Relaxed surfaces of Tl3In2O10H5 (Pmn21)

Miller indices refer to the conventional cell with roughly a = 3.4 Å, b = 4.7 Å, c = 27.1 Å. A slab's termination, or an adsorbate's site, needn't be the most stable one. Unless it was free, the lattice is the bulk crystal's, which may come from another functional.

A (001) slab (10 H, 4 In, 20 O and 6 Tl atoms), relaxed in r2SCAN+rVV10 with the first 25 atoms held:
40
Lattice="3.368 0 0 0 4.6543 0 0 0 40.2914" pbc="T T F"
O 1.684 4.549 12.546
In 0 1.043 13.226
H 1.684 3.19 13.363
O 1.684 2.348 13.932
O 0 0.163 15.173
Tl 1.684 3.615 15.933
H 0 1.436 16.078
O 0 2.241 16.703
O 1.684 4.499 17.989
Tl 0 1.049 18.736
H 1.684 3.23 18.882
O 1.684 2.424 19.509
O 0 0.152 20.782
Tl 1.684 3.611 21.543
H 0 1.415 21.668
O 0 2.203 22.321
O 1.684 4.573 23.546
In 0 1.059 24.229
H 1.684 3.22 24.324
O 1.684 2.397 24.929
O 0 0.105 26.128
In 1.684 3.611 26.809
H 0 1.465 26.946
O 0 2.306 27.514
O 1.684 4.492 28.756
O 1.684 0.007 7.191
Tl 0 1.028 7.98
H 1.684 3.346 8.006
O 1.684 2.537 8.65
O 0 0.094 10.006
In 1.684 3.594 10.635
H 0 1.413 10.751
O 0 2.258 11.342
Tl 0 1.045 29.513
H 1.684 3.243 29.588
O 1.684 2.436 30.23
O 0 0.257 31.656
Tl 1.684 3.587 32.209
H 0 1.606 32.664
O 0 2.477 33.156

A (010) slab (30 H, 12 In, 60 O and 18 Tl atoms), relaxed in r2SCAN+rVV10:
120
Lattice="3.368 0 0 0 27.165 0 0 0 30.1868" pbc="T T F"
H 0 8.075 7.216
H 0 14.008 7.271
H 0 18.519 7.316
H 0 24.796 7.342
H 0 3.533 7.471
O 0 13.231 7.844
O 0 2.689 7.942
O 0 24.018 7.913
O 0 7.645 8.075
O 0 19.019 8.135
Tl 1.684 13.397 9.383
Tl 1.684 24.172 9.434
Tl 1.684 2.715 9.478
In 1.684 7.891 9.472
In 1.684 19.06 9.521
O 1.684 0.653 10.179
O 1.684 11.372 10.158
O 1.684 17.068 10.175
O 1.684 6.029 10.359
O 1.684 22.219 10.354
O 0 8.669 10.528
O 0 14.247 10.507
O 0 19.713 10.637
O 0 25.029 10.576
O 0 3.44 10.683
Tl 0 10.709 11.405
Tl 0 16.328 11.37
Tl 0 27.103 11.395
In 0 5.401 11.513
In 0 21.636 11.528
H 0 13.369 11.826
H 0 2.543 11.944
H 0 7.905 11.908
H 0 24.188 11.885
H 0 18.881 11.955
O 0 12.734 12.615
O 0 1.897 12.728
O 0 7.299 12.72
O 0 23.537 12.669
O 1.684 4.698 12.824
O 1.684 9.919 12.829
O 1.684 15.533 12.758
O 0 18.28 12.768
O 1.684 26.32 12.81
O 1.684 20.906 12.861
H 1.684 10.574 13.609
H 1.684 16.156 13.558
H 1.684 26.944 13.605
H 1.684 5.28 13.657
H 1.684 21.51 13.683
In 1.684 8.028 14.04
Tl 1.684 13.517 14.008
Tl 1.684 2.697 14.096
In 1.684 19.004 14.059
Tl 1.684 24.327 14.078
O 1.684 11.469 14.9
O 1.684 17.041 14.898
O 1.684 0.643 14.974
O 1.684 6.123 14.991
O 1.684 22.311 15.027
O 0 8.729 15.16
O 0 14.226 15.213
O 0 19.706 15.196
O 0 3.459 15.289
O 0 25.051 15.287
In 0 5.422 16.128
Tl 0 10.744 16.109
Tl 0 16.279 16.091
In 0 21.611 16.147
Tl 0 27.1 16.179
H 0 7.927 16.504
H 0 18.862 16.53
H 0 2.573 16.629
H 0 13.362 16.582
H 0 24.157 16.578
O 0 7.324 17.326
O 0 1.951 17.429
O 1.684 4.698 17.419
O 0 12.738 17.377
O 0 18.28 17.362
O 0 23.502 17.358
O 1.684 9.954 17.518
O 1.684 15.48 17.458
O 1.684 20.881 17.467
O 1.684 26.316 17.572
H 1.684 5.299 18.232
H 1.684 16.125 18.242
H 1.684 10.606 18.302
H 1.684 21.488 18.279
H 1.684 26.951 18.361
In 1.684 8.053 18.658
In 1.684 18.983 18.673
Tl 1.684 2.746 18.817
Tl 1.684 13.52 18.792
Tl 1.684 24.292 18.782
O 1.684 17.023 19.503
O 1.684 6.131 19.55
O 1.684 11.447 19.611
O 1.684 0.664 19.68
O 1.684 22.251 19.659
O 0 8.636 19.833
O 0 19.612 19.828
O 0 3.485 20.012
O 0 14.235 20.008
O 0 24.955 20.029
In 0 5.477 20.666
Tl 0 16.297 20.709
In 0 21.474 20.715
Tl 0 10.59 20.752
Tl 0 26.979 20.804
O 1.684 5.437 22.052
O 1.684 21.227 22.112
O 1.684 16.272 22.245
O 1.684 10.435 22.274
O 1.684 26.814 22.343
H 1.684 17.115 22.716
H 1.684 11.214 22.845
H 1.684 0.425 22.916
H 1.684 4.936 22.871
H 1.684 21.657 22.971

A (001) slab (10 H, 4 In, 20 O and 6 Tl atoms), relaxed in r2SCAN+rVV10 with the first 25 atoms held:
40
Lattice="3.368 0 0 0 4.6543 0 0 0 40.2793" pbc="T T F"
O 1.684 2.451 11.532
O 0 0.082 12.757
In 1.684 3.595 13.44
H 0 1.434 13.535
O 0 2.257 14.14
O 1.684 4.549 15.339
In 0 1.043 16.02
H 1.684 3.19 16.157
O 1.684 2.348 16.726
O 0 0.163 17.967
Tl 1.684 3.615 18.727
H 0 1.436 18.872
O 0 2.241 19.497
O 1.684 4.499 20.782
Tl 0 1.049 21.529
H 1.684 3.23 21.675
O 1.684 2.424 22.303
O 0 0.152 23.576
Tl 1.684 3.611 24.336
H 0 1.415 24.461
O 0 2.203 25.115
O 1.684 4.573 26.339
In 0 1.059 27.022
H 1.684 3.22 27.118
O 1.684 2.397 27.723
O 0 0.025 7.207
H 0 1.321 8.004
Tl 1.684 3.633 7.971
O 0 2.156 8.621
O 1.684 4.495 10.042
Tl 0 1.057 10.742
H 1.684 3.262 10.893
O 0 0.11 28.95
In 1.684 3.598 29.605
H 0 1.439 29.678
O 0 2.287 30.26
O 1.684 4.384 31.629
Tl 0 1.05 32.199
H 1.684 3.024 32.671
O 1.684 2.153 33.158

A (110) slab (40 H, 16 In, 80 O and 24 Tl atoms), relaxed in r2SCAN+rVV10:
160
Lattice="5.7451 0 0 0 27.165 0 0 0 23.9251" pbc="T T F"
O 0.829 11.522 7.114
O 0.903 0.816 7.208
O 3.915 2.098 7.196
O 3.879 12.841 7.164
O 0.841 17.269 7.249
O 0.911 6.262 7.341
O 3.598 18.413 7.273
O 0.803 22.406 7.316
O 3.897 7.39 7.407
O 3.938 23.574 7.353
H 1.554 0.145 7.542
H 1.479 10.873 7.488
H 1.518 16.583 7.489
H 1.576 5.586 7.62
H 5.029 13.731 7.748
H 4.294 19.01 7.654
H 1.489 21.794 7.675
Tl 4.7 0.153 7.82
H 4.988 2.977 7.835
Tl 4.652 10.87 7.804
Tl 2.019 13.448 7.835
Tl 4.69 16.48 7.84
Tl 2.057 2.721 7.941
Tl 2.054 24.249 7.929
H 5.052 24.541 7.874
In 4.742 5.604 7.994
H 4.984 8.222 7.979
In 2.04 7.969 8.056
In 1.787 19.098 8.125
In 4.685 21.757 8.087
O 5.744 14.332 8.189
O 5.683 3.608 8.287
O 2.735 10.006 8.321
O 2.797 15.63 8.268
O 0.008 25.166 8.307
O 2.819 26.406 8.343
O 2.843 4.755 8.505
O 5.724 8.804 8.459
O 5.575 19.837 8.532
O 2.738 20.956 8.553
O 1.894 2.024 10.046
O 4.682 11.578 10.014
O 1.874 12.83 9.966
O 4.691 17.166 10.035
O 4.711 0.813 10.059
O 4.758 6.185 10.099
O 1.898 7.377 10.079
O 1.767 18.34 10.082
O 1.896 23.638 10.084
O 4.623 22.415 10.162
Tl 2.59 16.319 10.441
H 5.375 0.188 10.523
In 2.681 5.442 10.54
Tl 2.596 10.776 10.472
H 5.353 10.958 10.485
H 5.352 16.526 10.49
Tl 2.621 27.134 10.474
H 5.447 5.594 10.591
In 5.714 8.131 10.62
Tl 5.676 13.586 10.592
In 5.578 19.127 10.631
In 2.562 21.677 10.587
H 5.327 21.838 10.647
Tl 5.693 24.437 10.624
Tl 5.709 2.813 10.667
H 2.95 13.701 10.716
H 2.979 2.886 10.783
H 2.997 8.206 10.776
H 2.869 19.149 10.819
H 2.962 24.521 10.783
O 0.649 15.607 11.122
O 3.624 3.536 11.226
O 3.691 8.816 11.211
O 0.665 10.078 11.157
O 3.608 14.339 11.156
O 3.627 25.165 11.22
O 0.683 26.452 11.196
O 0.783 4.779 11.255
O 3.545 19.768 11.268
O 0.664 20.996 11.272
O 2.831 6.186 12.657
O 5.711 7.413 12.653
O 2.749 11.582 12.706
O 5.693 12.87 12.729
O 2.751 17.118 12.699
O 5.592 18.361 12.67
O 2.685 22.398 12.714
O 2.767 0.756 12.769
O 5.727 2.024 12.803
O 5.711 23.66 12.768
H 3.507 5.566 13.107
H 3.414 10.939 13.142
H 3.397 16.468 13.142
H 3.378 21.789 13.149
H 3.425 0.119 13.209
Tl 0.699 0.004 13.333
In 0.798 5.545 13.294
In 3.813 8.094 13.338
H 1.049 8.256 13.278
Tl 0.682 10.855 13.301
Tl 0.666 16.396 13.258
H 0.929 19.177 13.334
In 0.661 21.713 13.305
H 1.023 2.943 13.435
H 1 13.771 13.402
In 3.695 19.025 13.386
H 1.023 24.54 13.44
Tl 3.786 2.736 13.485
Tl 3.755 13.552 13.451
Tl 3.779 24.359 13.453
O 4.608 4.757 13.844
O 1.753 8.832 13.764
O 4.48 10.055 13.841
O 1.617 19.768 13.826
O 4.477 20.96 13.846
O 1.684 3.584 13.89
O 1.664 14.396 13.866
O 4.482 15.607 13.879
O 1.694 25.16 13.911
O 4.502 26.413 13.959
O 0.801 6.254 15.393
O 3.638 7.373 15.372
O 3.533 18.338 15.42
O 0.651 22.386 15.466
O 0.622 11.584 15.618
O 3.556 12.823 15.582
O 0.693 17.19 15.638
O 3.641 23.589 15.604
O 0.632 0.749 15.736
O 3.578 2.048 15.657
In 4.589 5.515 15.8
In 1.691 8.174 15.838
In 1.634 19.186 15.931
In 4.335 21.551 15.869
H 1.391 21.805 15.946
Tl 4.321 10.666 15.996
Tl 4.319 16.303 15.985
Tl 1.685 2.898 16.086
H 1.323 10.958 16.051
Tl 1.676 13.735 16.105
H 1.387 16.56 16.09
Tl 1.723 24.453 16.121
Tl 4.357 27.03 16.09
H 1.347 0.149 16.177
H 2.082 5.427 16.271
H 4.886 8.211 16.25
H 4.799 19.168 16.305
H 4.857 3 16.436
H 4.821 13.727 16.383
H 4.896 24.455 16.437
O 2.478 20.973 16.518
O 5.573 8.824 16.609
O 2.437 9.991 16.572
O 5.464 19.845 16.584
O 5.535 3.686 16.676
O 2.777 4.83 16.652
O 5.472 14.398 16.717
O 2.46 15.68 16.729
O 5.546 25.105 16.811
O 2.496 26.423 16.761

A (111) slab (40 H, 16 In, 80 O and 24 Tl atoms), relaxed in r2SCAN+rVV10 with the first 59 atoms held:
160
Lattice="5.7451 0 0 1.9745 27.3017 0 0 0 25.2772" pbc="T T F"
O 1.921 12.224 10.628
In 5.709 7.419 10.811
O 3.581 2.9 10.899
H 2.983 7.545 10.93
Tl 2.638 10.127 10.939
H 5.39 10.28 10.867
O 0.743 4.116 11.046
O 4.769 16.537 11.043
O 1.862 17.758 11.141
Tl 5.704 12.901 11.358
H 5.407 15.84 11.438
O 3.664 8.061 11.478
O 0.677 9.305 11.519
H 2.95 13.038 11.458
Tl 2.641 15.708 11.502
O 4.686 21.71 11.502
O 1.928 22.937 11.709
In 5.696 18.367 11.901
H 5.367 21.095 11.936
O 3.603 13.615 11.991
H 2.958 18.453 12.008
In 2.641 20.948 12.028
O 6.431 14.885 12.086
O 4.747 27.254 12.104
O 5.69 1.217 12.263
Tl 5.712 23.627 12.441
O 3.625 19.006 12.548
H 2.96 23.762 12.542
H 5.4 26.583 12.511
O 2.751 5.347 12.63
O 6.469 20.202 12.647
Tl 2.646 26.429 12.582
O 5.652 6.538 12.77
Tl 3.734 1.907 13
H 3.418 4.697 13.05
H 0.968 2.023 13.089
In 0.68 4.593 13.137
O 3.612 24.337 13.074
O 2.764 10.676 13.175
O 6.428 25.62 13.163
O 5.692 11.951 13.343
In 3.734 7.146 13.526
O 1.607 2.627 13.614
H 1.008 7.272 13.645
H 3.416 10.007 13.582
Tl 6.409 9.854 13.654
O 4.513 3.844 13.761
O 2.794 16.264 13.758
O 5.633 17.485 13.856
Tl 3.73 12.629 14.073
O 1.69 7.789 14.193
O 4.448 9.032 14.234
H 0.975 12.765 14.173
Tl 6.412 15.436 14.216
H 3.433 15.567 14.153
O 2.711 21.437 14.217
O 5.698 22.664 14.424
In 3.721 18.095 14.616
H 3.393 20.822 14.651
O 2.929 26.369 7.095
O 0.864 5.963 7.333
O 4.027 26.932 7.282
Tl 2.15 2.335 7.489
H 1.525 5.257 7.535
O 3.836 7.12 7.471
H 4.984 2.618 7.557
O 6.554 11.249 7.666
O 3.846 12.562 7.823
In 4.682 5.3 7.9
O 5.58 3.242 7.996
H 1.451 10.567 7.99
In 1.992 7.621 8.205
H 4.97 7.89 8.18
Tl 4.614 10.549 8.245
O 2.828 4.348 8.321
O 6.652 16.886 8.29
H 1.543 16.167 8.546
O 3.797 18.091 8.455
Tl 1.996 13.112 8.589
H 5.002 13.387 8.561
O 5.702 8.385 8.723
O 2.721 9.603 8.719
Tl 4.652 16.136 8.774
O 6.502 22.022 8.795
O 3.874 23.235 8.946
O 5.706 13.934 9.068
H 7.175 21.37 9.108
In 1.951 18.577 9.226
H 4.885 18.778 9.213
O 4.6 0.329 9.287
O 2.779 15.167 9.296
In 4.613 21.328 9.399
H 7.249 26.948 9.538
O 1.877 1.531 9.604
Tl 2.002 23.819 9.647
O 5.612 19.321 9.746
H 4.997 24.057 9.666
Tl 4.645 26.744 9.823
O 2.721 20.464 9.889
O 4.728 5.604 10.053
O 1.884 6.792 10.143
Tl 5.669 2.173 10.232
O 5.696 24.618 10.184
H 2.909 2.3 10.393
In 2.651 4.841 10.43
O 2.732 25.903 10.368
H 5.425 4.948 10.466
O 4.727 10.97 10.514
H 6.707 18.17 14.6
O 1.637 13.374 14.658
In 6.45 20.685 14.741
O 4.469 14.612 14.763
O 2.733 26.931 14.88
O 1.656 18.722 15.14
Tl 3.814 23.412 15.215
O 3.54 0.859 15.252
O 4.513 19.934 15.257
H 6.89 23.417 15.265
Tl 6.45 26.037 15.278
H 3.397 26.338 15.329
O 0.766 5.139 15.371
O 3.631 6.278 15.529
Tl 1.584 1.809 15.798
In 4.552 4.396 15.775
O 1.778 23.99 15.796
H 4.686 1.84 15.966
H 1.988 4.267 16.098
In 1.691 6.96 16.15
O 6.378 10.384 16.065
O 3.59 11.668 16.138
O 4.622 25.316 16.187
O 5.342 2.477 16.375
Tl 4.338 9.446 16.416
O 2.678 3.645 16.47
H 4.897 6.989 16.519
H 1.328 9.735 16.456
O 6.5 15.97 16.637
O 3.627 17.164 16.573
Tl 1.726 12.477 16.797
Tl 4.37 15.046 16.93
O 6.457 21.093 16.941
O 5.577 7.546 16.967
O 2.462 8.747 16.986
H 4.873 12.453 17.036
H 1.449 15.293 17.03
In 1.739 17.92 17.173
In 4.484 20.197 17.337
O 3.847 22.337 17.343
H 7.227 20.534 17.362
O 5.522 13.075 17.463
O 2.507 14.378 17.612
H 4.925 17.806 17.582
O 1.358 0.659 17.808
H 4.51 22.892 17.775
O 6.966 26.336 17.754
Tl 5.063 27.049 17.767
H 7.681 27.043 17.836
O 5.584 18.448 17.944
O 2.6 19.664 17.905
Tl 7.297 23.16 18.133

A (111) slab (40 H, 16 In, 80 O and 24 Tl atoms), relaxed in r2SCAN+rVV10 with the first 59 atoms held:
160
Lattice="5.7451 0 0 1.9745 27.3017 0 0 0 25.2772" pbc="T T F"
O 1.921 12.224 10.628
In 5.709 7.419 10.811
O 3.581 2.9 10.899
H 2.983 7.545 10.93
Tl 2.638 10.127 10.939
H 5.39 10.28 10.867
O 0.743 4.116 11.046
O 4.769 16.537 11.043
O 1.862 17.758 11.141
Tl 5.704 12.901 11.358
H 5.407 15.84 11.438
O 3.664 8.061 11.478
O 0.677 9.305 11.519
H 2.95 13.038 11.458
Tl 2.641 15.708 11.502
O 4.686 21.71 11.502
O 1.928 22.937 11.709
In 5.696 18.367 11.901
H 5.367 21.095 11.936
O 3.603 13.615 11.991
H 2.958 18.453 12.008
In 2.641 20.948 12.028
O 6.431 14.885 12.086
O 4.747 27.254 12.104
O 5.69 1.217 12.263
Tl 5.712 23.627 12.441
O 3.625 19.006 12.548
H 2.96 23.762 12.542
H 5.4 26.583 12.511
O 2.751 5.347 12.63
O 6.469 20.202 12.647
Tl 2.646 26.429 12.582
O 5.652 6.538 12.77
Tl 3.734 1.907 13
H 3.418 4.697 13.05
H 0.968 2.023 13.089
In 0.68 4.593 13.137
O 3.612 24.337 13.074
O 2.764 10.676 13.175
O 6.428 25.62 13.163
O 5.692 11.951 13.343
In 3.734 7.146 13.526
O 1.607 2.627 13.614
H 1.008 7.272 13.645
H 3.416 10.007 13.582
Tl 6.409 9.854 13.654
O 4.513 3.844 13.761
O 2.794 16.264 13.758
O 5.633 17.485 13.856
Tl 3.73 12.629 14.073
O 1.69 7.789 14.193
O 4.448 9.032 14.234
H 0.975 12.765 14.173
Tl 6.412 15.436 14.216
H 3.433 15.567 14.153
O 2.711 21.437 14.217
O 5.698 22.664 14.424
In 3.721 18.095 14.616
H 3.393 20.822 14.651
O 2.85 26.145 7.173
O 0.851 5.962 7.343
O 3.932 26.728 7.337
Tl 2.116 2.358 7.411
O 3.832 7.136 7.471
H 4.941 2.629 7.59
H 1.514 5.258 7.56
O 6.551 11.251 7.666
O 3.845 12.564 7.825
In 4.664 5.306 7.903
O 5.549 3.247 8.022
H 1.448 10.569 7.99
In 1.985 7.621 8.205
H 4.963 7.895 8.18
Tl 4.611 10.547 8.246
O 2.811 4.369 8.328
O 6.651 16.886 8.291
H 1.542 16.167 8.547
O 3.797 18.091 8.454
Tl 1.994 13.111 8.588
H 5 13.386 8.562
O 5.697 8.39 8.724
O 2.716 9.607 8.721
Tl 4.651 16.135 8.774
O 6.501 22.021 8.794
O 3.874 23.233 8.943
O 5.705 13.935 9.068
H 7.173 21.369 9.107
In 1.951 18.576 9.226
H 4.886 18.778 9.213
O 4.608 0.31 9.303
O 2.778 15.168 9.297
In 4.613 21.327 9.398
O 1.883 1.52 9.555
Tl 2.003 23.817 9.644
H 7.253 26.932 9.572
O 5.612 19.321 9.747
H 5.001 24.058 9.666
Tl 4.649 26.75 9.836
O 2.72 20.464 9.89
O 4.725 5.61 10.058
O 1.883 6.799 10.147
Tl 5.686 2.174 10.223
O 5.7 24.616 10.184
H 2.924 2.304 10.377
In 2.647 4.842 10.425
O 2.74 25.895 10.38
H 5.419 4.951 10.464
O 4.727 10.971 10.515
H 6.706 18.17 14.599
O 1.637 13.374 14.658
In 6.449 20.685 14.741
O 4.469 14.612 14.764
O 2.732 26.929 14.879
O 1.656 18.722 15.14
Tl 3.813 23.411 15.214
O 3.539 0.857 15.253
O 4.513 19.934 15.256
H 6.89 23.417 15.266
Tl 6.45 26.035 15.277
H 3.396 26.337 15.328
O 0.766 5.138 15.373
O 3.631 6.279 15.531
Tl 1.583 1.811 15.797
In 4.551 4.396 15.774
O 1.778 23.99 15.797
H 4.685 1.84 15.966
H 1.987 4.268 16.099
In 1.69 6.961 16.15
O 6.377 10.385 16.065
O 3.59 11.669 16.139
O 4.621 25.316 16.186
O 5.341 2.476 16.375
Tl 4.338 9.447 16.415
O 2.678 3.644 16.471
H 4.896 6.99 16.52
H 1.328 9.736 16.457
O 6.5 15.97 16.637
O 3.628 17.164 16.573
Tl 1.725 12.478 16.797
Tl 4.371 15.047 16.93
O 6.457 21.094 16.941
O 5.577 7.547 16.968
O 2.462 8.748 16.986
H 4.874 12.454 17.037
H 1.45 15.294 17.03
In 1.74 17.92 17.173
In 4.484 20.197 17.337
O 3.847 22.337 17.342
H 7.227 20.534 17.361
O 5.522 13.075 17.463
O 2.507 14.38 17.612
H 4.925 17.806 17.583
O 1.357 0.66 17.806
H 4.511 22.892 17.774
O 6.965 26.337 17.753
H 7.68 27.043 17.834
Tl 5.063 27.052 17.764
O 5.584 18.449 17.945
O 2.601 19.665 17.905
Tl 7.299 23.159 18.133
